Relaxed structures from a DFT study of HF adsorbed on bare anatase TiO2(101)

They can include metastable forms and reference structures, such as a clean host or a free molecule. Learned potentials proposed many of the starting structures, and made any amorphous part.

A slab (FHO96Ti48), relaxed in r2SCAN+rVV10 with the first 36 atoms held:
146
Lattice="11.3252 0 0 0 10.2475 0 0 0 30" pbc="T T F"
O 3.773 1.525 5
O 7.548 1.525 5
O 11.323 1.525 5
O 1.885 6.649 5
O 5.661 6.649 5
O 9.436 6.649 5
O 1.886 3.627 5.66
O 5.661 3.627 5.66
O 9.436 3.627 5.66
O 3.773 8.751 5.66
O 7.548 8.751 5.66
O 11.323 8.751 5.66
Ti 3.774 3.12 5.878
Ti 7.549 3.12 5.878
Ti 11.324 3.12 5.878
Ti 1.886 8.243 5.878
Ti 5.661 8.243 5.878
Ti 9.436 8.243 5.878
Ti 3.773 0.345 6.408
Ti 7.548 0.345 6.408
Ti 11.323 0.345 6.408
O 3.773 5.083 6.402
O 7.548 5.083 6.402
O 11.323 5.083 6.402
Ti 1.885 5.469 6.408
Ti 5.66 5.469 6.408
Ti 9.435 5.469 6.408
O 1.886 10.207 6.402
O 5.661 10.207 6.402
O 9.436 10.207 6.402
O 3.773 2.171 7.378
O 7.549 2.171 7.378
O 11.324 2.171 7.378
O 1.886 7.295 7.378
O 5.661 7.295 7.378
O 9.436 7.295 7.378
O 1.886 5.044 8.448
O 5.661 5.042 8.449
O 9.435 5.043 8.449
O 3.773 10.161 8.452
O 7.55 10.162 8.454
O 11.323 10.159 8.46
Ti 3.775 1.667 9.321
Ti 7.548 1.667 9.322
Ti 11.321 1.658 9.322
Ti 1.885 6.799 9.316
Ti 5.661 6.796 9.32
Ti 9.437 6.795 9.32
O 1.885 2.066 9.37
O 5.661 2.068 9.37
O 9.436 2.065 9.371
O -0.001 7.196 9.372
O 3.772 7.196 9.37
O 7.549 7.196 9.371
O 3.773 3.565 9.936
O 7.549 3.565 9.938
O 11.323 3.565 9.93
Ti 1.883 3.943 9.98
Ti 9.438 3.948 9.986
Ti 5.661 3.951 9.987
O 1.885 8.688 9.954
O 5.661 8.689 9.951
O 9.437 8.688 9.954
Ti 3.774 9.076 9.996
Ti 7.549 9.076 9.997
Ti 11.323 9.073 10.014
O 3.775 0.609 10.844
O 7.547 0.609 10.846
O 1.882 5.734 10.842
O 5.66 5.734 10.84
O 9.441 5.734 10.842
O 11.322 0.605 10.853
O 1.878 3.527 11.943
O 9.444 3.529 11.948
O 5.661 3.533 11.954
O 11.324 8.642 11.991
O 3.771 8.654 11.968
O 7.553 8.653 11.969
Ti 3.776 0.188 12.819
Ti 7.547 0.186 12.819
Ti 11.32 0.169 12.828
Ti 1.884 5.33 12.784
Ti 5.662 5.319 12.806
Ti 9.436 5.319 12.803
O 1.883 0.571 12.858
O 5.661 0.572 12.865
O 9.437 0.57 12.863
O 0 5.699 12.878
O 3.773 5.712 12.851
O 7.548 5.71 12.851
O -0.001 2.067 13.439
O 3.775 2.071 13.418
O 7.546 2.071 13.424
O 5.662 7.197 13.438
Ti 1.883 2.458 13.456
Ti 5.661 2.475 13.479
Ti 9.436 2.468 13.471
O 1.885 7.187 13.465
O 9.437 7.189 13.46
Ti 3.775 7.597 13.495
Ti 7.548 7.596 13.497
Ti 11.321 7.588 13.548
O 1.91 4.218 14.32
O 5.661 4.229 14.341
O 9.41 4.223 14.329
O 3.764 9.361 14.361
O 7.546 9.355 14.362
O 11.323 9.351 14.378
O 1.914 1.98 15.424
O 5.655 1.981 15.43
O 9.427 1.977 15.415
O 3.803 7.124 15.436
O 7.54 7.109 15.441
O 11.31 7.105 15.501
Ti 1.884 3.86 16.291
O 11.32 4.237 16.273
Ti 5.668 3.812 16.389
Ti 9.443 3.827 16.361
O 3.78 4.198 16.375
O 7.549 4.207 16.369
Ti 7.545 8.941 16.409
Ti 11.321 8.916 16.432
Ti 3.757 8.954 16.41
O 5.648 9.338 16.412
O 9.435 9.321 16.418
O 1.876 9.355 16.416
Ti 5.654 1.042 16.936
Ti 9.436 1.047 16.924
Ti 1.864 1.077 16.945
Ti 3.79 6.166 16.927
Ti 7.549 6.158 16.941
Ti 11.322 6.138 17.04
O 1.911 5.667 17.077
O 7.546 0.541 17.154
O 11.316 0.544 17.16
O 3.754 0.562 17.175
O 5.666 5.649 17.166
O 9.426 5.65 17.158
O 5.668 2.646 17.804
O 1.743 2.722 17.79
O 9.472 2.657 17.78
O 3.756 7.764 17.808
O 7.54 7.763 17.812
O 0.01 7.765 17.861
H 0.673 3.929 18.694
F 0.213 4.727 18.942

A slab (FHO96Ti48), relaxed in r2SCAN+rVV10 with the first 36 atoms held:
146
Lattice="11.3252 0 0 0 10.2475 0 0 0 30" pbc="T T F"
O 3.773 1.525 5
O 7.548 1.525 5
O 11.323 1.525 5
O 1.885 6.649 5
O 5.661 6.649 5
O 9.436 6.649 5
O 1.886 3.627 5.66
O 5.661 3.627 5.66
O 9.436 3.627 5.66
O 3.773 8.751 5.66
O 7.548 8.751 5.66
O 11.323 8.751 5.66
Ti 3.774 3.12 5.878
Ti 7.549 3.12 5.878
Ti 11.324 3.12 5.878
Ti 1.886 8.243 5.878
Ti 5.661 8.243 5.878
Ti 9.436 8.243 5.878
Ti 3.773 0.345 6.408
Ti 7.548 0.345 6.408
Ti 11.323 0.345 6.408
O 3.773 5.083 6.402
O 7.548 5.083 6.402
O 11.323 5.083 6.402
Ti 1.885 5.469 6.408
Ti 5.66 5.469 6.408
Ti 9.435 5.469 6.408
O 1.886 10.207 6.402
O 5.661 10.207 6.402
O 9.436 10.207 6.402
O 3.773 2.171 7.378
O 7.549 2.171 7.378
O 11.324 2.171 7.378
O 1.886 7.295 7.378
O 5.661 7.295 7.378
O 9.436 7.295 7.378
O 11.323 10.164 8.45
O 1.886 5.04 8.451
O 5.661 5.038 8.454
O 9.435 5.04 8.451
O 3.774 10.164 8.451
O 7.548 10.164 8.451
Ti 3.774 1.669 9.322
Ti 7.548 1.669 9.322
Ti 11.324 1.67 9.321
Ti 1.886 6.793 9.322
Ti 5.661 6.788 9.322
Ti 9.436 6.793 9.322
O 1.886 2.07 9.37
O 5.661 2.069 9.371
O 9.436 2.07 9.37
O 3.774 7.192 9.371
O 7.548 7.192 9.371
O 11.324 7.193 9.37
O 3.774 3.564 9.946
O 7.548 3.564 9.946
O 11.323 3.565 9.945
O 1.886 8.688 9.941
O 5.661 8.688 9.941
O 9.435 8.688 9.941
Ti 5.661 3.949 9.999
Ti 1.886 3.951 9.991
Ti 9.436 3.951 9.991
Ti 3.775 9.074 9.99
Ti 7.547 9.074 9.99
Ti 11.324 9.074 9.988
O 3.775 0.609 10.845
O 7.546 0.609 10.845
O 11.324 0.608 10.842
O 1.886 5.732 10.844
O 5.661 5.728 10.847
O 9.436 5.732 10.844
O 1.891 3.527 11.96
O 5.661 3.519 11.974
O 9.431 3.527 11.96
O 3.774 8.651 11.957
O 7.547 8.651 11.957
O 11.323 8.65 11.957
Ti 3.775 0.188 12.813
Ti 7.547 0.188 12.813
Ti 11.324 0.186 12.81
Ti 1.886 5.31 12.813
Ti 5.661 5.301 12.815
Ti 9.436 5.31 12.813
O 1.887 0.574 12.859
O 5.661 0.575 12.867
O 9.435 0.574 12.859
O 3.774 5.694 12.861
O 7.547 5.694 12.861
O 11.324 5.695 12.86
O 11.324 2.069 13.424
O 1.886 7.191 13.433
O 5.661 7.189 13.433
O 9.436 7.191 13.433
O 3.774 2.063 13.453
O 7.548 2.063 13.453
Ti 1.885 2.467 13.483
Ti 5.661 2.464 13.514
Ti 9.437 2.468 13.483
Ti 3.776 7.589 13.478
Ti 7.546 7.589 13.478
Ti 11.324 7.592 13.481
O 3.775 9.343 14.347
O 7.547 9.343 14.347
O 11.324 9.345 14.347
O 1.886 4.224 14.351
O 5.661 4.223 14.361
O 9.436 4.224 14.351
O 1.861 1.977 15.427
O 9.461 1.977 15.427
O 3.774 7.096 15.426
O 7.548 7.096 15.426
O 11.324 7.092 15.43
O 5.661 1.97 15.47
Ti 1.887 3.803 16.393
Ti 5.661 3.807 16.4
Ti 9.434 3.803 16.393
O 3.773 4.196 16.389
O 7.549 4.196 16.389
O 11.324 4.191 16.394
Ti 3.764 8.93 16.384
Ti 7.558 8.93 16.384
Ti 11.323 8.917 16.393
O 1.881 9.31 16.379
O 5.661 9.331 16.395
O 9.441 9.31 16.379
Ti 1.877 1.026 16.924
Ti 9.445 1.026 16.924
Ti 11.323 6.145 16.931
Ti 3.773 6.154 16.929
Ti 7.549 6.154 16.929
Ti 5.661 0.991 16.974
O 3.756 0.53 17.111
O 7.566 0.53 17.111
O 11.324 0.511 17.163
O 1.886 5.645 17.154
O 5.661 5.65 17.156
O 9.436 5.645 17.154
O 1.894 2.624 17.801
O 9.428 2.624 17.801
O 5.661 2.668 17.836
O 11.324 7.747 17.804
O 3.768 7.757 17.796
O 7.554 7.757 17.796
F 5.662 0.659 19.238
H 5.662 1.611 19.228
